Relaxed point defects in KNaCu2Se2 (P-3m1)

Each is one defect in a periodic cell, named by the atoms that it adds and removes. Nearby atoms may have rearranged, and its site needn't be the most stable one. Unless it was free, the lattice is the bulk crystal's, which may come from another functional.

One Se vacancy (Cu18K9Na9Se17, charge +2), relaxed in r2SCAN:
53
Lattice="6.1933 -3.5757 -8.9055 0 7.1514 -8.9055 6.1933 3.5757 8.9055" pbc="T T T"
K 6.192 3.604 -17.71
Na 6.189 3.464 -13.377
Cu 6.203 1.137 -11.383
Cu 3.59 4.452 -11.424
Cu 8.785 4.461 -11.429
Se 6.183 -1.189 -11.298
Se 4.17 2.288 -11.32
Se 8.244 2.29 -11.319
Se 2.012 6.041 -11.298
Se 10.392 6.016 -11.319
K 6.192 3.486 -8.912
K 4.152 -0.016 -8.804
K 8.23 -0.019 -8.804
Se 4.123 4.771 -6.575
Se 8.257 4.768 -6.605
Cu 6.195 5.958 -6.623
Se 6.188 1.192 -6.351
Cu 4.132 2.386 -6.423
Cu 8.256 2.384 -6.433
Cu 2.068 5.961 -6.424
Cu 10.321 5.96 -6.433
Cu 6.194 -1.192 -6.293
Na 6.204 3.739 -4.641
Na 4.284 7.068 -4.63
Na 8.12 7.059 -4.647
Na 4.035 0.058 -4.469
Na 8.351 0.061 -4.473
Na 2.07 3.584 -4.508
Na 10.317 3.58 -4.51
Cu 1.992 1.23 -2.477
Cu 10.371 1.21 -2.475
Cu 6.194 1.812 -2.516
Cu 4.165 4.753 -2.48
Cu 8.246 4.775 -2.479
Se 6.204 5.951 -2.47
Cu 6.218 8.317 -2.482
Se 4.031 2.382 -2.39
Se 8.358 2.395 -2.415
K 4.058 0.037 0.003
K 8.336 0.045 -0.001
K 6.201 3.651 0.091
K 4.209 7.104 0.077
K 8.194 7.105 0.089
Se 6.189 1.196 2.329
Cu 4.129 2.38 2.482
Cu 8.258 2.381 2.484
Se 4.124 4.77 2.462
Se 8.252 4.772 2.49
Cu 6.192 5.96 2.526
Se 6.189 8.347 2.462
Se 2.058 1.195 2.56
Se 10.32 1.196 2.555
Na 6.191 3.572 4.4

One Se vacancy (Cu18K9Na9Se17, charge -2, atomic moments summing to 0.9 μB), relaxed in r2SCAN:
53
Lattice="6.1933 -3.5757 -8.9055 0 7.1514 -8.9055 6.1933 3.5757 8.9055" pbc="T T T"
Na 6.214 3.527 -13.342
Se 6.259 -1.223 -11.354
Cu 6.211 1.16 -11.376
Cu 7.013 5.465 -11.374
Se 8.268 2.322 -11.344
Se 4.201 2.435 -11.349
Cu 4.664 5.383 -11.349
Se 2.224 5.919 -11.345
Se 10.381 5.988 -11.345
K 4.186 -0.026 -8.95
K 2.155 3.615 -8.981
K 10.225 3.634 -9.05
K 6.232 3.585 -8.921
K 8.258 7.114 -8.935
K 4.109 7.157 -8.767
Se 6.203 1.197 -6.568
Cu 4.145 2.388 -6.483
Cu 10.329 5.95 -6.452
Cu 8.271 2.383 -6.449
Se 4.129 4.763 -6.399
Se 8.262 4.766 -6.406
Cu 2.069 5.951 -6.417
Cu 6.198 5.957 -6.334
Cu 6.206 -1.199 -6.227
Na 4.042 0.039 -4.598
Na 8.294 0.009 -4.417
Na 6.211 3.426 -4.363
Na 2.113 3.568 -4.397
Na 10.346 3.565 -4.424
Na 8.383 7.207 -4.381
Na 3.951 7.252 -4.276
Cu 5.875 0.365 -2.456
Cu 2.12 1.159 -2.464
Cu 10.368 1.198 -2.469
Cu 4.148 4.715 -2.466
Cu 8.335 4.736 -2.475
Cu 6.243 8.352 -2.471
Se 4.247 2.253 -2.434
Se 8.272 2.321 -2.437
Se 6.248 5.929 -2.422
K 6.207 3.481 -0.077
K 0.037 -0.01 -0.044
K 2.094 3.55 -0.043
Se 10.322 1.182 2.331
Se 8.257 4.77 2.321
Se 2.068 1.19 2.381
Cu 8.261 2.37 2.418
Se 4.136 4.772 2.381
Cu 6.202 5.957 2.41
Se 6.194 8.337 2.375
Se 6.197 1.196 2.5
Cu 4.137 2.386 2.492
Na 6.224 3.551 4.505

One Se vacancy (Cu18K9Na9Se17, charge +1, atomic moments summing to 0.4 μB), relaxed in r2SCAN:
53
Lattice="6.1933 -3.5757 -8.9055 0 7.1514 -8.9055 6.1933 3.5757 8.9055" pbc="T T T"
K 6.2 3.594 -17.748
Na 6.183 3.562 -13.337
Cu 6.155 1.154 -11.379
Cu 8.696 4.513 -11.416
Cu 3.85 4.617 -11.409
Se 6.192 -1.194 -11.31
Se 4.135 2.345 -11.335
Se 8.221 2.306 -11.32
Se 2.02 5.998 -11.322
Se 10.37 6.028 -11.32
K 6.189 3.562 -8.942
K 4.142 -0.01 -8.845
K 8.241 -0.021 -8.843
Se 4.126 4.768 -6.528
Se 8.257 4.768 -6.543
Cu 6.2 5.956 -6.544
Se 6.189 1.196 -6.426
Cu 4.132 2.381 -6.427
Cu 8.256 2.381 -6.437
Cu 2.068 5.961 -6.424
Cu 10.324 5.961 -6.436
Cu 6.191 -1.192 -6.341
Na 6.195 3.658 -4.552
Na 4.245 7.091 -4.588
Na 8.186 7.111 -4.552
Na 2.062 3.572 -4.481
Na 10.316 3.586 -4.495
Na 4.12 0.006 -4.419
Na 8.264 0.02 -4.433
Cu 2.027 1.207 -2.473
Cu 10.335 1.24 -2.476
Cu 6.18 1.508 -2.5
Cu 4.142 4.781 -2.476
Cu 8.248 4.77 -2.476
Cu 6.186 8.323 -2.476
Se 4.067 2.398 -2.414
Se 8.292 2.394 -2.429
Se 6.2 5.954 -2.448
K 4.116 0.005 -0.039
K 8.269 0.01 -0.032
K 6.198 3.604 0.046
K 8.234 7.132 0.043
K 4.187 7.118 0.067
Se 6.192 1.194 2.375
Se 2.06 1.194 2.508
Se 10.316 1.192 2.48
Cu 4.129 2.38 2.481
Cu 8.262 2.383 2.479
Se 4.124 4.767 2.457
Se 8.255 4.769 2.467
Cu 6.196 5.959 2.502
Se 6.193 8.349 2.457
Na 6.196 3.578 4.419

One Se vacancy (Cu18K9Na9Se17, charge -1, atomic moments summing to 0.5 μB), loosely relaxed in r2SCAN:
53
Lattice="6.1933 -3.5757 -8.9055 0 7.1514 -8.9055 6.1933 3.5757 8.9055" pbc="T T T"
Na 6.23 3.472 -13.336
Cu 4.629 5.354 -11.491
Cu 6.205 1.161 -11.366
Se 6.251 -1.218 -11.339
Se 8.264 2.327 -11.334
Se 4.202 2.451 -11.345
Se 2.221 5.924 -11.347
Se 10.374 5.988 -11.34
Cu 7.003 5.468 -11.215
K 2.118 3.591 -8.972
K 10.222 3.638 -9.032
K 4.172 -0.018 -8.946
K 6.232 3.527 -8.884
K 0.035 7.137 -8.931
K 8.313 7.145 -8.899
K 4.14 7.139 -8.82
Se 6.206 1.188 -6.493
Cu 4.14 2.389 -6.484
Se 4.139 4.765 -6.454
Cu 8.28 2.38 -6.433
Se 8.268 4.764 -6.432
Cu 2.078 5.944 -6.412
Cu 10.335 5.945 -6.436
Cu 6.208 5.952 -6.373
Cu 6.2 -1.196 -6.33
Na 3.974 0.082 -4.635
Na 8.351 0.024 -4.414
Na 6.215 3.475 -4.383
Na 2.098 3.571 -4.403
Na 10.351 3.561 -4.428
Na 8.352 7.188 -4.388
Na 4.003 7.215 -4.267
Cu 5.878 0.403 -2.588
Cu 2.107 1.168 -2.457
Cu 10.365 1.203 -2.461
Cu 4.146 4.719 -2.462
Cu 8.336 4.736 -2.487
Cu 6.239 8.353 -2.466
Se 4.243 2.254 -2.446
Se 8.262 2.314 -2.439
Se 6.25 5.93 -2.43
K 6.21 3.52 -0.069
K 2.098 3.553 -0.024
Se 8.253 4.771 2.33
Se 6.2 1.186 2.447
Se 10.33 1.184 2.405
Cu 8.257 2.373 2.417
Se 4.14 4.766 2.385
Cu 6.198 5.959 2.416
Se 6.2 8.337 2.382
Se 2.065 1.191 2.491
Cu 4.148 2.381 2.498
Na 6.213 3.555 4.5

One Se vacancy (Cu18K9Na9Se17, charge -3, atomic moments summing to 0.4 μB), relaxed in r2SCAN:
53
Lattice="6.1933 -3.5757 -8.9055 0 7.1514 -8.9055 6.1933 3.5757 8.9055" pbc="T T T"
Na 6.215 3.561 -13.325
Se 6.275 -1.231 -11.36
Cu 6.221 1.156 -11.383
Cu 4.752 5.379 -11.373
Se 2.26 5.907 -11.357
Se 4.193 2.416 -11.35
Se 8.241 2.381 -11.336
Cu 7.149 5.374 -11.319
Se 10.332 5.987 -11.335
K 4.184 -0.026 -8.966
K 2.144 3.624 -8.997
K 10.205 3.645 -9.046
K 6.21 3.588 -8.916
K 8.245 7.126 -8.938
K 4.112 7.156 -8.799
Se 6.199 1.202 -6.588
Cu 4.14 2.39 -6.496
Cu 8.266 2.385 -6.435
Se 4.12 4.768 -6.411
Se 8.254 4.772 -6.394
Cu 2.064 5.956 -6.422
Cu 10.323 5.955 -6.44
Cu 6.191 5.962 -6.335
Cu 6.198 -1.194 -6.226
Na 4.047 0.04 -4.59
Na 8.267 -0.013 -4.394
Na 2.133 3.576 -4.379
Na 10.342 3.572 -4.413
Na 8.367 7.226 -4.355
Na 6.191 3.434 -4.347
Na 3.947 7.264 -4.256
Cu 5.92 0.274 -2.481
Cu 2.145 1.148 -2.477
Cu 10.376 1.197 -2.476
Se 4.282 2.226 -2.451
Cu 8.306 4.752 -2.484
Se 8.284 2.334 -2.439
Cu 4.114 4.72 -2.437
Se 6.223 5.944 -2.429
Cu 6.228 8.375 -2.44
K 0.036 -0.017 -0.058
K 6.192 3.486 -0.094
K 2.099 3.556 -0.057
Se 10.314 1.183 2.309
Se 8.253 4.771 2.304
Se 2.062 1.194 2.358
Cu 8.257 2.372 2.405
Se 4.131 4.776 2.402
Cu 6.201 5.958 2.417
Se 6.188 8.341 2.391
Se 6.189 1.201 2.487
Cu 4.131 2.389 2.486
Na 6.228 3.524 4.528

One interstitial Se atom (Cu18K9Na9Se19, charge -2), loosely relaxed in r2SCAN:
55
Lattice="6.1933 -3.5757 -8.9055 0 7.1514 -8.9055 6.1933 3.5757 8.9055" pbc="T T T"
Se 8.286 4.771 -14.068
Na 6.021 3.475 -13.321
Cu 8.27 4.785 -11.651
Se 6.225 -1.188 -11.499
Se 2.088 5.968 -11.473
Cu 6.22 1.179 -11.402
Cu 4.131 4.789 -11.398
Se 4.152 2.382 -11.311
Se 8.285 2.38 -11.294
Se 6.212 5.97 -11.28
Se 10.361 5.976 -11.288
K 8.286 0.423 -8.982
K 12.035 6.94 -8.991
K 4.488 6.959 -8.993
K 4.267 -0.058 -8.906
K 6.231 3.597 -8.945
K 10.311 3.612 -8.942
K 2.084 3.7 -8.91
Cu 6.59 -1.392 -6.626
Cu 2.092 6.358 -6.61
Se 6.223 1.167 -6.502
Cu 4.167 2.401 -6.495
Se 4.097 4.815 -6.496
Se 8.254 4.791 -6.467
Cu 8.272 2.412 -6.445
Cu 6.2 5.974 -6.448
Cu 10.322 5.966 -6.444
Na 4.164 -0.005 -4.492
Na 2.089 3.598 -4.489
Na 6.177 3.565 -4.479
Na 10.362 3.575 -4.488
Na 8.274 7.2 -4.478
Na 8.288 0.231 -4.416
Na 4.345 7.046 -4.389
Se 4.154 2.39 -2.566
Cu 6.197 1.21 -2.492
Cu 10.366 1.212 -2.496
Cu 4.153 4.755 -2.487
Cu 6.234 8.365 -2.488
Se 8.29 2.399 -2.404
Cu 8.28 4.777 -2.449
Se 6.228 5.963 -2.379
Cu 2.056 1.218 -1.861
K 8.279 -0.011 -0.037
K 6.117 3.528 -0.002
Se 2.08 1.211 0.629
Cu 3.809 2.175 2.271
Se 8.269 4.782 2.31
Se 6.153 1.222 2.406
Se 10.374 1.209 2.401
Cu 8.277 2.372 2.412
Se 4.122 4.748 2.398
Cu 6.192 5.982 2.415
Se 6.225 8.392 2.397
Na 6.189 3.572 4.409

One interstitial K atom (Cu18K10Na9Se18, charge +1), relaxed in r2SCAN:
55
Lattice="6.1933 -3.5757 -8.9055 0 7.1514 -8.9055 6.1933 3.5757 8.9055" pbc="T T T"
Na 6.164 3.56 -13.423
Se 10.328 5.954 -11.657
Cu 6.173 1.201 -11.486
Cu 4.127 4.745 -11.474
Cu 8.26 4.763 -11.513
Se 6.195 -1.197 -11.359
Se 4.132 2.378 -11.377
Se 8.261 2.38 -11.36
Se 6.2 5.948 -11.379
Se 2.07 5.954 -11.371
K 7.82 0.249 -8.996
K 4.141 6.708 -8.993
K 6.204 3.589 -8.94
Se 6.167 1.205 -6.451
Cu 4.124 2.385 -6.453
Se 4.121 4.75 -6.477
Se 8.251 4.773 -6.549
Cu 10.321 5.96 -6.507
Cu 6.192 -1.207 -6.428
Cu 8.27 2.388 -6.43
Cu 2.053 5.963 -6.429
Cu 6.203 5.969 -6.441
Na 4.127 0.002 -4.476
Na 2.074 3.57 -4.475
Na 6.19 3.575 -4.482
Na 10.316 3.605 -4.519
Na 8.273 7.137 -4.519
Na 8.042 0.12 -4.439
Na 4.131 6.875 -4.431
Cu 10.324 1.189 -2.607
Cu 8.274 4.775 -2.567
Cu 6.193 8.341 -2.601
Se 4.137 2.376 -2.457
Se 8.267 2.379 -2.475
Se 6.199 5.952 -2.467
Cu 2.081 1.202 -2.403
Cu 6.181 1.195 -2.42
Cu 4.127 4.745 -2.404
K 8.275 -0.011 -0.057
K 6.581 3.784 -0.082
K 10.314 3.555 -0.032
K 4.134 7.162 -0.045
K 8.241 7.159 -0.033
K 4.082 2.408 0.632
Se 10.313 1.194 2.358
Se 8.268 4.781 2.431
Se 6.187 8.347 2.362
Cu 8.254 2.369 2.47
Cu 6.184 5.968 2.478
Se 2.064 1.191 2.588
Se 6.168 1.206 2.565
Se 4.129 4.765 2.588
Cu 4.162 2.365 3.606
Na 6.429 3.712 4.478
K 6.184 3.565 8.86

One interstitial Na atom (Cu18K9Na10Se18, charge +1), relaxed in r2SCAN:
55
Lattice="6.1933 -3.5757 -8.9055 0 7.1514 -8.9055 6.1933 3.5757 8.9055" pbc="T T T"
Na 6.18 3.568 -13.444
Se 10.327 5.955 -11.713
Cu 6.178 1.198 -11.466
Cu 4.129 4.745 -11.473
Cu 8.257 4.763 -11.524
Se 6.197 -1.197 -11.361
Se 4.134 2.378 -11.397
Se 8.262 2.378 -11.361
Se 2.073 5.955 -11.407
Se 6.197 5.952 -11.385
K 7.917 0.192 -8.966
K 6.197 3.582 -8.95
K 4.125 6.776 -8.974
Se 8.249 4.77 -6.559
Cu 6.198 -1.21 -6.458
Se 6.165 1.205 -6.454
Cu 4.122 2.385 -6.45
Cu 8.273 2.385 -6.459
Se 4.119 4.751 -6.472
Cu 2.053 5.973 -6.458
Cu 6.199 5.974 -6.463
Cu 10.321 5.96 -6.516
Na 4.13 -0.001 -4.471
Na 8.034 0.123 -4.452
Na 2.068 3.572 -4.461
Na 6.194 3.575 -4.476
Na 10.317 3.595 -4.536
Na 8.273 7.137 -4.548
Na 4.122 6.877 -4.44
Cu 10.322 1.192 -2.62
Cu 8.274 4.774 -2.566
Cu 6.195 8.341 -2.631
Se 8.263 2.379 -2.483
Se 6.2 5.95 -2.503
Cu 2.085 1.201 -2.353
Cu 6.173 1.2 -2.361
Cu 4.129 4.742 -2.355
Se 4.133 2.379 -2.073
K 8.271 -0.009 -0.064
K 6.512 3.76 -0.065
K 4.135 7.167 -0.061
K 8.245 7.157 -0.051
K 10.316 3.563 -0.043
Na 4.105 2.391 0.871
Se 10.314 1.198 2.349
Se 6.136 1.224 2.447
Cu 8.247 2.369 2.446
Se 8.266 4.781 2.434
Cu 6.176 5.962 2.449
Se 6.188 8.346 2.362
Se 2.099 1.214 2.452
Se 4.127 4.725 2.452
Cu 4.159 2.372 3.56
Na 6.426 3.72 4.469
K 6.182 3.562 8.844

Se in place of one K atom (Cu18K8Na9Se19, charge -1), relaxed in r2SCAN:
54
Lattice="6.1933 -3.5757 -8.9055 0 7.1514 -8.9055 6.1933 3.5757 8.9055" pbc="T T T"
Se 8.326 4.816 -14.552
Na 6.044 3.463 -13.336
Cu 8.264 4.778 -11.789
Se 6.161 -1.152 -11.5
Se 2.064 5.889 -11.464
Se 10.336 5.963 -11.525
Cu 6.185 1.206 -11.399
Cu 4.123 4.769 -11.4
Se 4.096 2.362 -11.308
Se 8.257 2.384 -11.279
Se 6.193 5.947 -11.306
K 10.357 3.723 -8.967
K 8.398 7.098 -8.964
K 8.278 0.048 -8.903
K 6.175 3.57 -8.948
Cu 6.365 -1.593 -6.777
Cu 1.892 6.263 -6.771
Se 6.159 1.099 -6.533
Cu 4.134 2.382 -6.524
Cu 8.199 2.355 -6.503
Se 8.21 4.742 -6.518
Se 4.013 4.798 -6.537
Cu 6.144 5.919 -6.491
Cu 10.296 5.935 -6.458
Na 4.122 -0.023 -4.49
Na 6.135 3.537 -4.491
Na 2.04 3.578 -4.491
Na 10.288 3.575 -4.496
Na 8.242 7.112 -4.491
Na 8.151 0.22 -4.442
Na 4.246 6.938 -4.436
Cu 6.123 1.196 -2.455
Cu 10.332 1.187 -2.53
Cu 4.089 4.699 -2.45
Cu 6.176 8.336 -2.545
Se 4.031 2.319 -2.441
Se 8.229 2.365 -2.419
Cu 8.234 4.749 -2.447
Se 6.167 5.919 -2.429
Cu 1.835 1.059 -1.947
K 4.202 0.002 0.003
K 10.409 3.394 -0.017
K 6.162 3.548 0.017
K 8.142 7.296 -0.019
Se 1.028 0.558 0.336
Se 8.241 4.765 2.341
Se 6.187 1.17 2.418
Se 4.101 4.775 2.371
Se 10.277 1.159 2.515
Cu 8.256 2.376 2.46
Cu 6.178 5.961 2.461
Se 6.151 8.326 2.499
Cu 4.158 2.404 2.706
Na 6.296 3.634 4.463

Se in place of one K atom (Cu18K8Na9Se19, charge -3), loosely relaxed in r2SCAN:
54
Lattice="6.1933 -3.5757 -8.9055 0 7.1514 -8.9055 6.1933 3.5757 8.9055" pbc="T T T"
Se 6.186 1.096 -14.316
Na 6.208 3.737 -13.316
Cu 6.171 1.135 -11.78
Se 10.233 5.942 -11.744
Se 2.154 5.952 -11.688
Cu 4.133 4.727 -11.395
Cu 8.245 4.73 -11.395
Se 6.196 -1.27 -11.281
Se 4.119 2.35 -11.189
Se 8.264 2.356 -11.188
Se 6.198 5.957 -11.245
K 4.22 -0.115 -8.932
K 8.144 -0.099 -8.933
K 6.175 3.576 -8.931
K 3.802 7.108 -8.928
K 8.638 7.091 -8.918
Cu 1.609 5.964 -6.792
Cu 10.849 6.013 -6.741
Se 6.166 1.248 -6.501
Cu 4.102 2.444 -6.497
Cu 8.245 2.436 -6.507
Se 4.004 4.834 -6.521
Se 8.29 4.818 -6.527
Cu 6.164 5.925 -6.54
Cu 6.185 -1.159 -6.444
Na 4.153 0.021 -4.489
Na 8.211 0.022 -4.517
Na 6.184 3.646 -4.469
Na 4.076 7.108 -4.516
Na 8.277 7.126 -4.497
Na 2.279 3.532 -4.373
Na 10.074 3.555 -4.405
Cu 10.35 1.138 -2.539
Cu 2.045 1.152 -2.509
Se 6.191 6.018 -2.463
Cu 6.193 1.18 -2.407
Se 4.139 2.382 -2.37
Se 8.262 2.366 -2.414
Cu 4.164 4.797 -2.408
Cu 8.21 4.786 -2.413
Cu 6.169 8.793 -2.005
K 6.199 3.594 0.012
K 4.154 7.17 -0.023
K 8.206 7.15 -0.037
Se 6.179 9.598 0.259
Se 6.177 1.18 2.27
Se 4.114 4.797 2.333
Se 8.233 4.79 2.39
Se 2.04 1.249 2.514
Cu 4.12 2.389 2.47
Cu 8.249 2.374 2.465
Se 10.322 1.253 2.557
Cu 6.173 5.995 2.705
Na 6.206 3.508 4.427

Se in place of one K atom (Cu18K8Na9Se19, charge -2, atomic moments summing to 0.8 μB), loosely relaxed in r2SCAN:
54
Lattice="6.1933 -3.5757 -8.9055 0 7.1514 -8.9055 6.1933 3.5757 8.9055" pbc="T T T"
Se 6.181 1.087 -14.446
Na 6.224 3.738 -13.301
Cu 6.173 1.151 -11.798
Se 10.253 5.947 -11.583
Se 2.129 5.958 -11.623
Se 6.187 -1.243 -11.407
Cu 4.124 4.741 -11.408
Cu 8.237 4.746 -11.376
Se 4.122 2.361 -11.259
Se 6.186 5.972 -11.263
Se 8.251 2.368 -11.225
K 4.228 -0.117 -8.951
K 8.13 -0.116 -8.951
K 6.169 3.575 -8.935
K 10.322 3.598 -8.88
K 3.843 7.129 -8.935
K 8.503 7.122 -8.899
Cu 1.672 5.946 -6.78
Cu 10.955 6.106 -6.788
Se 6.165 1.233 -6.506
Cu 4.11 2.433 -6.489
Cu 8.231 2.432 -6.502
Se 4 4.833 -6.517
Se 8.262 4.814 -6.517
Cu 6.151 5.927 -6.523
Cu 6.193 -1.162 -6.436
Na 4.149 0.025 -4.486
Na 8.23 0.014 -4.482
Na 6.181 3.635 -4.476
Na 4.093 7.147 -4.475
Na 8.275 7.124 -4.499
Na 2.283 3.551 -4.401
Na 10.069 3.55 -4.43
Cu 2.046 1.169 -2.536
Cu 10.327 1.157 -2.52
Cu 6.183 1.194 -2.42
Se 4.135 2.402 -2.396
Se 8.249 2.388 -2.409
Cu 4.155 4.819 -2.412
Cu 8.206 4.798 -2.427
Se 6.187 6.048 -2.424
Cu 6.193 8.603 -2.004
K 6.184 3.593 0.021
K 8.26 7.094 -0.007
Se 6.278 9.606 0.243
Se 6.164 1.181 2.318
Se 4.093 4.783 2.354
Se 8.245 4.772 2.403
Se 2.044 1.234 2.531
Se 10.32 1.252 2.54
Cu 4.108 2.387 2.468
Cu 8.235 2.37 2.47
Cu 6.171 5.938 2.692
Na 6.179 3.477 4.459

Se in place of one Na atom (Cu18K9Na8Se19, charge -1), loosely relaxed in r2SCAN:
54
Lattice="6.1933 -3.5757 -8.9055 0 7.1514 -8.9055 6.1933 3.5757 8.9055" pbc="T T T"
Se 4.991 2.895 -13.036
Cu 6.133 1.357 -11.483
Cu 4.229 4.653 -11.506
Se 6.226 -1.125 -11.438
Cu 8.249 4.763 -11.39
Se 2.145 5.945 -11.425
Se 10.355 5.974 -11.395
Se 8.325 2.393 -11.203
Se 6.243 6.014 -11.246
Se 4.079 2.341 -10.605
K 4.204 -0.124 -8.869
K 8.225 0.015 -8.936
K 10.321 3.607 -8.941
K 2.006 3.689 -8.869
K 4.133 7.123 -8.939
K 8.29 7.133 -8.939
K 6.289 3.651 -8.829
Cu 6.204 -1.239 -6.463
Se 8.266 4.781 -6.51
Cu 2.011 5.993 -6.456
Se 6.199 1.183 -6.443
Cu 4.143 2.394 -6.443
Cu 8.262 2.386 -6.431
Se 4.108 4.792 -6.443
Cu 6.192 5.965 -6.426
Cu 10.392 5.989 -6.319
Na 4.207 -0.074 -4.48
Na 8.226 -0.051 -4.461
Na 10.329 3.598 -4.5
Na 2.036 3.681 -4.478
Na 4.063 7.149 -4.459
Na 8.276 7.153 -4.508
Na 6.218 3.591 -4.444
Cu 2.079 1.202 -2.557
Cu 10.368 1.212 -2.542
Se 8.301 2.404 -2.469
Se 6.234 5.98 -2.455
Cu 6.231 8.372 -2.536
Cu 6.22 1.216 -2.444
Se 4.156 2.395 -2.442
Cu 4.156 4.779 -2.448
Cu 8.273 4.775 -2.329
K 0.041 0.021 -0.086
K 6.194 3.575 -0.003
Se 6.21 8.304 2.146
Se 10.309 1.231 2.161
Se 2.081 1.207 2.353
Se 6.194 1.199 2.409
Cu 4.128 2.384 2.428
Cu 8.268 2.384 2.412
Se 4.128 4.773 2.421
Se 8.271 4.774 2.382
Cu 6.203 5.952 2.411
Na 6.211 3.584 4.4

Se in place of one Na atom (Cu18K9Na8Se19, charge -3), loosely relaxed in r2SCAN:
54
Lattice="6.1933 -3.5757 -8.9055 0 7.1514 -8.9055 6.1933 3.5757 8.9055" pbc="T T T"
Se 5.21 4.053 -13.604
Cu 6.386 2.903 -12.024
Cu 4.194 4.696 -11.478
Se 6.191 -1.286 -11.438
Se 10.272 5.865 -11.426
Cu 8.132 4.685 -11.308
Se 2.083 5.882 -11.313
Se 8.353 2.309 -10.975
Se 6.19 6.042 -10.997
Se 4.063 2.322 -10.922
K 4.389 0.112 -9.021
K 8.138 -0.112 -8.894
K 2.076 3.569 -8.851
K 8.149 6.935 -8.936
K 4.094 7.079 -8.873
K 10.341 3.618 -8.836
K 6.17 3.541 -8.739
Cu 6.049 -1.547 -6.399
Se 6.202 1.084 -6.377
Se 8.323 4.763 -6.381
Cu 2.004 5.944 -6.407
Cu 10.431 6.184 -6.401
Cu 4.153 2.329 -6.309
Cu 8.276 2.346 -6.329
Se 4.109 4.739 -6.343
Cu 6.218 5.904 -6.32
Na 4.197 -0.209 -4.458
Na 8.134 -0.191 -4.445
Na 6.246 3.513 -4.407
Na 4.005 7.115 -4.412
Na 8.426 7.109 -4.403
Na 1.885 3.669 -4.326
Na 10.551 3.892 -4.293
Cu 2.048 1.118 -2.529
Cu 10.321 1.111 -2.517
Se 8.282 2.344 -2.523
Cu 6.179 8.303 -2.525
Cu 6.206 1.217 -2.382
Se 4.111 2.329 -2.411
Cu 4.174 4.693 -2.438
Cu 8.256 4.715 -2.357
Se 6.202 5.913 -2.41
K 6.273 10.616 -0.149
K 6.26 3.517 0.006
Se 10.197 1.244 1.369
Cu 8.319 2.324 2.236
Se 2.124 1.16 2.274
Se 6.204 8.246 2.27
Cu 4.163 2.339 2.416
Se 4.134 4.717 2.39
Cu 6.211 5.89 2.443
Se 6.225 1.147 2.47
Se 8.282 4.709 2.473
Na 6.211 3.537 4.433

Se in place of one Na atom (Cu18K9Na8Se19, charge -2, atomic moments summing to 0.8 μB), loosely relaxed in r2SCAN:
54
Lattice="6.1933 -3.5757 -8.9055 0 7.1514 -8.9055 6.1933 3.5757 8.9055" pbc="T T T"
Se 5.173 4.082 -13.585
Cu 6.301 2.817 -12.005
Se 6.193 -1.287 -11.41
Cu 4.199 4.708 -11.45
Se 10.261 5.858 -11.413
Cu 8.102 4.663 -11.347
Se 2.083 5.884 -11.321
Se 8.365 2.31 -11.068
Se 4.103 2.332 -10.954
Se 6.189 6.029 -10.994
K 4.326 0.086 -9.03
K 8.178 6.972 -8.954
K 8.149 -0.088 -8.908
K 2.074 3.562 -8.854
K 4.097 7.095 -8.858
K 10.338 3.604 -8.849
K 6.205 3.531 -8.732
Se 6.2 1.08 -6.376
Se 4.122 4.734 -6.365
Se 8.331 4.765 -6.37
Cu 2.02 5.939 -6.404
Cu 10.438 6.165 -6.361
Cu 6.063 -1.5 -6.349
Cu 4.155 2.33 -6.335
Cu 8.278 2.345 -6.336
Cu 6.223 5.905 -6.343
Na 8.176 -0.152 -4.447
Na 4.16 -0.137 -4.432
Na 6.238 3.517 -4.423
Na 4.038 7.118 -4.428
Na 8.367 7.125 -4.413
Na 1.909 3.641 -4.335
Na 10.528 3.762 -4.316
Cu 2.051 1.125 -2.509
Cu 10.334 1.094 -2.516
Se 8.298 2.343 -2.498
Cu 4.201 4.691 -2.466
Cu 6.172 8.312 -2.519
Cu 6.212 1.215 -2.402
Se 4.118 2.328 -2.405
Cu 8.274 4.723 -2.431
Se 6.224 5.922 -2.419
K 6.274 10.618 -0.136
K 6.235 3.53 -0.004
Se 10.223 1.234 1.485
Se 2.114 1.16 2.308
Cu 8.299 2.334 2.261
Se 6.207 8.255 2.304
Cu 4.156 2.343 2.427
Se 4.134 4.721 2.403
Se 8.281 4.715 2.442
Cu 6.209 5.894 2.444
Se 6.22 1.149 2.453
Na 6.206 3.543 4.437

K in place of one Se atom (Cu18K10Na9Se17, charge +1), relaxed in r2SCAN:
54
Lattice="6.1933 -3.5757 -8.9055 0 7.1514 -8.9055 6.1933 3.5757 8.9055" pbc="T T T"
Na 5.972 3.271 -13.462
K 7.122 5.439 -11.806
Se 6.149 -1.183 -11.295
Cu 5.962 1.143 -11.317
Se 8.071 2.327 -11.254
Se 4.046 2.475 -11.316
Cu 4.002 4.85 -11.332
Se 1.929 5.982 -11.323
Se 10.289 6.122 -11.265
K 2.038 3.608 -8.886
K 6.199 -3.522 -8.846
K 4.087 0.021 -8.819
K 8.204 -0.029 -8.848
K 6.108 3.516 -8.844
Cu 6.195 5.963 -6.564
Cu 8.228 2.418 -6.485
Se 4.105 4.771 -6.517
Se 8.234 4.786 -6.521
Cu 10.285 5.971 -6.471
Se 6.17 1.209 -6.423
Cu 4.106 2.389 -6.39
Cu 2.053 5.977 -6.396
Cu 6.162 -1.172 -6.257
Na 4.301 7.064 -4.819
Na 8.406 0.348 -4.586
Na 6.126 3.61 -4.458
Na 10.258 3.605 -4.472
Na 8.191 7.194 -4.456
Na 4.044 0.053 -4.351
Na 2.041 3.6 -4.407
Cu 8.261 4.756 -2.461
Cu 4.051 4.961 -2.453
Cu 6.017 8.31 -2.451
Cu 2.029 1.211 -2.447
Cu 6.047 1.275 -2.426
Cu 10.238 1.383 -2.413
Se 8.137 2.395 -2.413
Se 4.031 2.5 -2.417
Se 6.196 5.953 -2.424
Cu 3.495 7.501 -2.39
K 4.052 0.047 -0.036
K 6.154 3.589 0.018
K 8.278 0.101 0.065
K 4.235 7.104 0.279
Se 6.185 1.217 2.378
Se 4.125 4.782 2.434
Se 6.185 8.347 2.445
Se 10.3 1.205 2.489
Cu 4.114 2.394 2.5
Cu 8.249 2.407 2.516
Se 8.244 4.78 2.489
Se 2.028 1.218 2.61
Cu 6.21 5.954 2.551
Na 6.164 3.58 4.494
